Relaxed structures from a DFT study of CH2 adsorbed on Ir(111) precovered with 3.9 C per nm²

They can include metastable forms and reference structures, such as a clean host or a free molecule. Learned potentials proposed many of the starting structures, and made any amorphous part.

A slab (C5H2Ir96), relaxed in rev-vdW-DF2 with the first 64 atoms held:
103
Lattice="10.9144 0 0 -5.4572 9.4522 0 0 0 27.5" pbc="T T F"
Ir 1.364 0.788 6
Ir 4.093 0.788 6
Ir 6.822 0.788 6
Ir 9.55 0.788 6
Ir 0 3.151 6
Ir 2.729 3.151 6
Ir 5.457 3.151 6
Ir 8.186 3.151 6
Ir -1.364 5.514 6
Ir 1.364 5.514 6
Ir 4.093 5.514 6
Ir 6.822 5.514 6
Ir -2.729 7.877 6
Ir 0 7.877 6
Ir 2.729 7.877 6
Ir 5.457 7.877 6
Ir 0 0 8.228
Ir 2.729 0 8.228
Ir 5.457 0 8.228
Ir 8.186 0 8.228
Ir -1.364 2.363 8.228
Ir 1.364 2.363 8.228
Ir 4.093 2.363 8.228
Ir 6.822 2.363 8.228
Ir -2.729 4.726 8.228
Ir 0 4.726 8.228
Ir 2.729 4.726 8.228
Ir 5.457 4.726 8.228
Ir -4.093 7.089 8.228
Ir -1.364 7.089 8.228
Ir 1.364 7.089 8.228
Ir 4.093 7.089 8.228
Ir 0 1.575 10.456
Ir 2.729 1.575 10.456
Ir 5.457 1.575 10.456
Ir 8.186 1.575 10.456
Ir -1.364 3.938 10.456
Ir 1.364 3.938 10.456
Ir 4.093 3.938 10.456
Ir 6.822 3.938 10.456
Ir -2.729 6.301 10.456
Ir 0 6.301 10.456
Ir 2.729 6.301 10.456
Ir 5.457 6.301 10.456
Ir -4.093 8.665 10.456
Ir -1.364 8.665 10.456
Ir 1.364 8.665 10.456
Ir 4.093 8.665 10.456
Ir 1.364 0.788 12.684
Ir 4.093 0.788 12.684
Ir 6.822 0.788 12.684
Ir 9.55 0.788 12.684
Ir 0 3.151 12.684
Ir 2.729 3.151 12.684
Ir 5.457 3.151 12.684
Ir 8.186 3.151 12.684
Ir -1.364 5.514 12.684
Ir 1.364 5.514 12.684
Ir 4.093 5.514 12.684
Ir 6.822 5.514 12.684
Ir -2.729 7.877 12.684
Ir 0 7.877 12.684
Ir 2.729 7.877 12.684
Ir 5.457 7.877 12.684
Ir 0.011 0.004 14.894
Ir 2.731 0.008 14.871
Ir 4.096 2.349 14.933
Ir -1.356 2.363 14.859
Ir 1.372 2.362 14.919
Ir 6.828 2.365 14.898
Ir -2.721 4.716 14.9
Ir 0.022 4.715 14.93
Ir 2.731 4.729 14.908
Ir 5.458 4.723 14.862
Ir -4.073 7.08 14.921
Ir -1.351 7.097 14.91
Ir 1.366 7.084 14.863
Ir 4.094 7.079 14.898
Ir -0.005 9.445 14.895
Ir 2.743 9.441 14.924
Ir 0.007 1.531 17.11
Ir 5.503 1.542 17.075
Ir 4.099 3.927 17.116
Ir 6.872 3.914 17.133
Ir -2.678 6.275 17.071
Ir 2.768 6.29 17.128
Ir 4.141 8.635 17.072
Ir -1.338 8.658 17.144
Ir 8.13 1.537 17.163
Ir 1.418 3.901 17.18
Ir -1.357 3.99 17.16
Ir -0.039 6.265 17.165
Ir 5.47 6.367 17.168
Ir -4.132 8.637 17.166
Ir 1.366 8.716 17.164
Ir 2.739 1.639 17.343
C 9.554 2.348 18.208
C 5.498 4.727 18.214
C 1.383 7.076 18.218
C -2.722 9.337 18.281
C 2.015 2.908 18.873
H 1.221 2.451 19.479
H 2.795 3.368 19.492

A slab (C5H2Ir96), relaxed in rev-vdW-DF2 with the first 64 atoms held:
103
Lattice="10.9144 0 0 -5.4572 9.4522 0 0 0 27.5" pbc="T T F"
Ir 1.364 0.788 6
Ir 4.093 0.788 6
Ir 6.822 0.788 6
Ir 9.55 0.788 6
Ir 0 3.151 6
Ir 2.729 3.151 6
Ir 5.457 3.151 6
Ir 8.186 3.151 6
Ir -1.364 5.514 6
Ir 1.364 5.514 6
Ir 4.093 5.514 6
Ir 6.822 5.514 6
Ir -2.729 7.877 6
Ir 0 7.877 6
Ir 2.729 7.877 6
Ir 5.457 7.877 6
Ir 0 0 8.228
Ir 2.729 0 8.228
Ir 5.457 0 8.228
Ir 8.186 0 8.228
Ir -1.364 2.363 8.228
Ir 1.364 2.363 8.228
Ir 4.093 2.363 8.228
Ir 6.822 2.363 8.228
Ir -2.729 4.726 8.228
Ir 0 4.726 8.228
Ir 2.729 4.726 8.228
Ir 5.457 4.726 8.228
Ir -4.093 7.089 8.228
Ir -1.364 7.089 8.228
Ir 1.364 7.089 8.228
Ir 4.093 7.089 8.228
Ir 0 1.575 10.456
Ir 2.729 1.575 10.456
Ir 5.457 1.575 10.456
Ir 8.186 1.575 10.456
Ir -1.364 3.938 10.456
Ir 1.364 3.938 10.456
Ir 4.093 3.938 10.456
Ir 6.822 3.938 10.456
Ir -2.729 6.301 10.456
Ir 0 6.301 10.456
Ir 2.729 6.301 10.456
Ir 5.457 6.301 10.456
Ir -4.093 8.665 10.456
Ir -1.364 8.665 10.456
Ir 1.364 8.665 10.456
Ir 4.093 8.665 10.456
Ir 1.364 0.788 12.684
Ir 4.093 0.788 12.684
Ir 6.822 0.788 12.684
Ir 9.55 0.788 12.684
Ir 0 3.151 12.684
Ir 2.729 3.151 12.684
Ir 5.457 3.151 12.684
Ir 8.186 3.151 12.684
Ir -1.364 5.514 12.684
Ir 1.364 5.514 12.684
Ir 4.093 5.514 12.684
Ir 6.822 5.514 12.684
Ir -2.729 7.877 12.684
Ir 0 7.877 12.684
Ir 2.729 7.877 12.684
Ir 5.457 7.877 12.684
Ir 2.735 0.005 14.87
Ir 5.458 0.008 14.901
Ir 4.092 2.346 14.91
Ir -1.358 2.366 14.897
Ir 1.37 2.361 14.938
Ir 6.826 2.36 14.862
Ir -2.714 4.712 14.898
Ir 0.008 4.722 14.87
Ir 2.722 4.724 14.913
Ir 5.457 4.72 14.91
Ir -4.092 7.099 14.898
Ir -1.363 7.084 14.922
Ir 1.377 7.074 14.901
Ir 4.097 7.088 14.864
Ir -5.447 9.443 14.896
Ir 2.723 9.446 14.921
Ir 4.114 3.931 17.038
Ir -0.045 1.535 17.064
Ir 5.453 1.553 17.145
Ir -1.372 3.918 17.141
Ir -2.75 6.275 17.064
Ir 2.718 6.286 17.145
Ir -4.104 8.65 17.141
Ir 1.343 8.636 17.072
Ir 8.254 1.545 17.162
Ir 6.84 3.998 17.167
Ir 5.532 6.274 17.163
Ir 0.019 6.354 17.166
Ir -1.298 8.639 17.163
Ir 4.105 8.722 17.168
Ir 2.749 1.63 17.289
Ir 1.433 3.909 17.287
C 6.837 2.355 18.221
C 4.109 7.078 18.218
C -0.084 4.772 18.262
C -2.714 9.333 18.263
C 2.169 2.817 18.887
H 1.399 2.375 19.537
H 2.976 3.282 19.471

A slab (C5H2Ir96), relaxed in rev-vdW-DF2 with the first 64 atoms held:
103
Lattice="10.9144 0 0 -5.4572 9.4522 0 0 0 27.5" pbc="T T F"
Ir 1.364 0.788 6
Ir 4.093 0.788 6
Ir 6.822 0.788 6
Ir 9.55 0.788 6
Ir 0 3.151 6
Ir 2.729 3.151 6
Ir 5.457 3.151 6
Ir 8.186 3.151 6
Ir -1.364 5.514 6
Ir 1.364 5.514 6
Ir 4.093 5.514 6
Ir 6.822 5.514 6
Ir -2.729 7.877 6
Ir 0 7.877 6
Ir 2.729 7.877 6
Ir 5.457 7.877 6
Ir 0 0 8.228
Ir 2.729 0 8.228
Ir 5.457 0 8.228
Ir 8.186 0 8.228
Ir -1.364 2.363 8.228
Ir 1.364 2.363 8.228
Ir 4.093 2.363 8.228
Ir 6.822 2.363 8.228
Ir -2.729 4.726 8.228
Ir 0 4.726 8.228
Ir 2.729 4.726 8.228
Ir 5.457 4.726 8.228
Ir -4.093 7.089 8.228
Ir -1.364 7.089 8.228
Ir 1.364 7.089 8.228
Ir 4.093 7.089 8.228
Ir 0 1.575 10.456
Ir 2.729 1.575 10.456
Ir 5.457 1.575 10.456
Ir 8.186 1.575 10.456
Ir -1.364 3.938 10.456
Ir 1.364 3.938 10.456
Ir 4.093 3.938 10.456
Ir 6.822 3.938 10.456
Ir -2.729 6.301 10.456
Ir 0 6.301 10.456
Ir 2.729 6.301 10.456
Ir 5.457 6.301 10.456
Ir -4.093 8.665 10.456
Ir -1.364 8.665 10.456
Ir 1.364 8.665 10.456
Ir 4.093 8.665 10.456
Ir 1.364 0.788 12.684
Ir 4.093 0.788 12.684
Ir 6.822 0.788 12.684
Ir 9.55 0.788 12.684
Ir 0 3.151 12.684
Ir 2.729 3.151 12.684
Ir 5.457 3.151 12.684
Ir 8.186 3.151 12.684
Ir -1.364 5.514 12.684
Ir 1.364 5.514 12.684
Ir 4.093 5.514 12.684
Ir 6.822 5.514 12.684
Ir -2.729 7.877 12.684
Ir 0 7.877 12.684
Ir 2.729 7.877 12.684
Ir 5.457 7.877 12.684
Ir 1.383 2.352 14.922
Ir 4.107 2.368 14.896
Ir 6.826 2.368 14.867
Ir 9.548 2.351 14.89
Ir -2.719 4.72 14.918
Ir 0.009 4.734 14.89
Ir 2.743 4.731 14.862
Ir 5.459 4.732 14.925
Ir -1.366 7.083 14.867
Ir 1.381 7.079 14.913
Ir 4.108 7.08 14.917
Ir 6.817 7.084 14.925
Ir -2.726 9.438 14.896
Ir 0.023 9.439 14.917
Ir 2.746 9.443 14.913
Ir 5.46 9.438 14.862
Ir 2.791 1.539 17.073
Ir 8.237 1.549 17.132
Ir -1.314 3.909 17.067
Ir 4.127 3.884 17.13
Ir 0.048 6.271 17.132
Ir 1.396 8.646 17.064
Ir -4.029 8.662 17.13
Ir 5.428 1.534 17.164
Ir 0.012 1.634 17.151
Ir 1.319 3.898 17.151
Ir 6.85 3.969 17.158
Ir -2.74 6.261 17.158
Ir 2.722 6.317 17.241
Ir -1.343 8.711 17.164
Ir 4.076 8.662 17.241
Ir 5.52 6.265 17.343
C 6.847 2.337 18.223
C -1.329 7.08 18.223
C 0.134 0.064 18.255
C 2.74 4.578 18.255
C 4.089 7.091 18.502
H 6.043 5.964 18.814
H 4.05 7.114 19.595

A slab (C5H2Ir96), relaxed in rev-vdW-DF2 with the first 64 atoms held:
103
Lattice="10.9144 0 0 -5.4572 9.4522 0 0 0 27.5" pbc="T T F"
Ir 1.364 0.788 6
Ir 4.093 0.788 6
Ir 6.822 0.788 6
Ir 9.55 0.788 6
Ir 0 3.151 6
Ir 2.729 3.151 6
Ir 5.457 3.151 6
Ir 8.186 3.151 6
Ir -1.364 5.514 6
Ir 1.364 5.514 6
Ir 4.093 5.514 6
Ir 6.822 5.514 6
Ir -2.729 7.877 6
Ir 0 7.877 6
Ir 2.729 7.877 6
Ir 5.457 7.877 6
Ir 0 0 8.228
Ir 2.729 0 8.228
Ir 5.457 0 8.228
Ir 8.186 0 8.228
Ir -1.364 2.363 8.228
Ir 1.364 2.363 8.228
Ir 4.093 2.363 8.228
Ir 6.822 2.363 8.228
Ir -2.729 4.726 8.228
Ir 0 4.726 8.228
Ir 2.729 4.726 8.228
Ir 5.457 4.726 8.228
Ir -4.093 7.089 8.228
Ir -1.364 7.089 8.228
Ir 1.364 7.089 8.228
Ir 4.093 7.089 8.228
Ir 0 1.575 10.456
Ir 2.729 1.575 10.456
Ir 5.457 1.575 10.456
Ir 8.186 1.575 10.456
Ir -1.364 3.938 10.456
Ir 1.364 3.938 10.456
Ir 4.093 3.938 10.456
Ir 6.822 3.938 10.456
Ir -2.729 6.301 10.456
Ir 0 6.301 10.456
Ir 2.729 6.301 10.456
Ir 5.457 6.301 10.456
Ir -4.093 8.665 10.456
Ir -1.364 8.665 10.456
Ir 1.364 8.665 10.456
Ir 4.093 8.665 10.456
Ir 1.364 0.788 12.684
Ir 4.093 0.788 12.684
Ir 6.822 0.788 12.684
Ir 9.55 0.788 12.684
Ir 0 3.151 12.684
Ir 2.729 3.151 12.684
Ir 5.457 3.151 12.684
Ir 8.186 3.151 12.684
Ir -1.364 5.514 12.684
Ir 1.364 5.514 12.684
Ir 4.093 5.514 12.684
Ir 6.822 5.514 12.684
Ir -2.729 7.877 12.684
Ir 0 7.877 12.684
Ir 2.729 7.877 12.684
Ir 5.457 7.877 12.684
Ir 0.011 0.003 14.877
Ir 5.451 0.013 14.917
Ir 8.199 0.005 14.899
Ir 1.377 2.34 14.932
Ir 4.091 2.36 14.897
Ir 6.832 2.361 14.908
Ir 9.547 2.359 14.908
Ir -2.725 4.72 14.867
Ir 0.003 4.713 14.917
Ir 2.728 4.711 14.871
Ir 5.454 4.722 14.903
Ir -4.082 7.102 14.922
Ir -1.372 7.076 14.902
Ir 1.369 7.077 14.881
Ir 4.106 7.077 14.906
Ir -2.732 9.447 14.868
Ir 2.793 1.594 17.139
Ir 6.781 3.94 17.138
Ir -2.707 6.327 17.14
Ir 0.024 6.313 17.066
Ir 5.465 6.298 17.056
Ir -1.263 8.604 17.148
Ir 1.384 8.597 17.062
Ir 8.153 1.532 17.168
Ir -0.033 1.622 17.157
Ir 5.527 1.591 17.204
Ir -1.307 3.906 17.155
Ir 1.331 3.892 17.173
Ir 4.162 3.886 17.161
Ir 2.731 6.339 17.155
Ir 4.032 8.615 17.151
Ir -4.086 8.626 17.254
C 2.884 0.029 18.243
C -2.713 4.721 18.22
C 2.76 4.711 18.215
C 10.79 0.038 18.257
C 6.863 1.43 18.785
H 6.826 0.486 19.354
H 6.915 2.301 19.454

A slab (C4Ir96), relaxed in rev-vdW-DF2 with the first 64 atoms held:
100
Lattice="10.9144 0 0 -5.4572 9.4522 0 0 0 27.5" pbc="T T F"
Ir 1.364 0.788 6
Ir 4.093 0.788 6
Ir 6.822 0.788 6
Ir 9.55 0.788 6
Ir 0 3.151 6
Ir 2.729 3.151 6
Ir 5.457 3.151 6
Ir 8.186 3.151 6
Ir -1.364 5.514 6
Ir 1.364 5.514 6
Ir 4.093 5.514 6
Ir 6.822 5.514 6
Ir -2.729 7.877 6
Ir 0 7.877 6
Ir 2.729 7.877 6
Ir 5.457 7.877 6
Ir 0 0 8.228
Ir 2.729 0 8.228
Ir 5.457 0 8.228
Ir 8.186 0 8.228
Ir -1.364 2.363 8.228
Ir 1.364 2.363 8.228
Ir 4.093 2.363 8.228
Ir 6.822 2.363 8.228
Ir -2.729 4.726 8.228
Ir 0 4.726 8.228
Ir 2.729 4.726 8.228
Ir 5.457 4.726 8.228
Ir -4.093 7.089 8.228
Ir -1.364 7.089 8.228
Ir 1.364 7.089 8.228
Ir 4.093 7.089 8.228
Ir 0 1.575 10.456
Ir 2.729 1.575 10.456
Ir 5.457 1.575 10.456
Ir 8.186 1.575 10.456
Ir -1.364 3.938 10.456
Ir 1.364 3.938 10.456
Ir 4.093 3.938 10.456
Ir 6.822 3.938 10.456
Ir -2.729 6.301 10.456
Ir 0 6.301 10.456
Ir 2.729 6.301 10.456
Ir 5.457 6.301 10.456
Ir -4.093 8.665 10.456
Ir -1.364 8.665 10.456
Ir 1.364 8.665 10.456
Ir 4.093 8.665 10.456
Ir 1.364 0.788 12.684
Ir 4.093 0.788 12.684
Ir 6.822 0.788 12.684
Ir 9.55 0.788 12.684
Ir 0 3.151 12.684
Ir 2.729 3.151 12.684
Ir 5.457 3.151 12.684
Ir 8.186 3.151 12.684
Ir -1.364 5.514 12.684
Ir 1.364 5.514 12.684
Ir 4.093 5.514 12.684
Ir 6.822 5.514 12.684
Ir -2.729 7.877 12.684
Ir 0 7.877 12.684
Ir 2.729 7.877 12.684
Ir 5.457 7.877 12.684
Ir 0.009 0.005 14.901
Ir -1.362 2.362 14.867
Ir 1.365 2.353 14.901
Ir 4.108 2.354 14.926
Ir 6.83 2.368 14.901
Ir 0.015 4.717 14.926
Ir 2.738 4.731 14.9
Ir 5.46 4.725 14.867
Ir 8.186 4.716 14.901
Ir -4.077 7.08 14.926
Ir -1.355 7.094 14.901
Ir 1.367 7.088 14.867
Ir 4.093 7.079 14.901
Ir 0 9.442 14.9
Ir 2.744 9.443 14.926
Ir -2.726 9.451 14.867
Ir 5.502 1.549 17.074
Ir 0.035 1.555 17.137
Ir 1.409 3.913 17.074
Ir 6.857 3.918 17.137
Ir -2.684 6.276 17.074
Ir 2.764 6.281 17.137
Ir -1.329 8.644 17.137
Ir 4.138 8.639 17.075
Ir 8.14 1.544 17.169
Ir 2.732 1.631 17.17
Ir 4.047 3.907 17.169
Ir -1.361 3.994 17.169
Ir -0.046 6.27 17.169
Ir 5.461 6.357 17.169
Ir -4.139 8.633 17.169
Ir 1.368 8.72 17.169
C -1.349 2.354 18.219
C 5.473 4.717 18.219
C 1.38 7.08 18.219
C -2.713 9.443 18.22
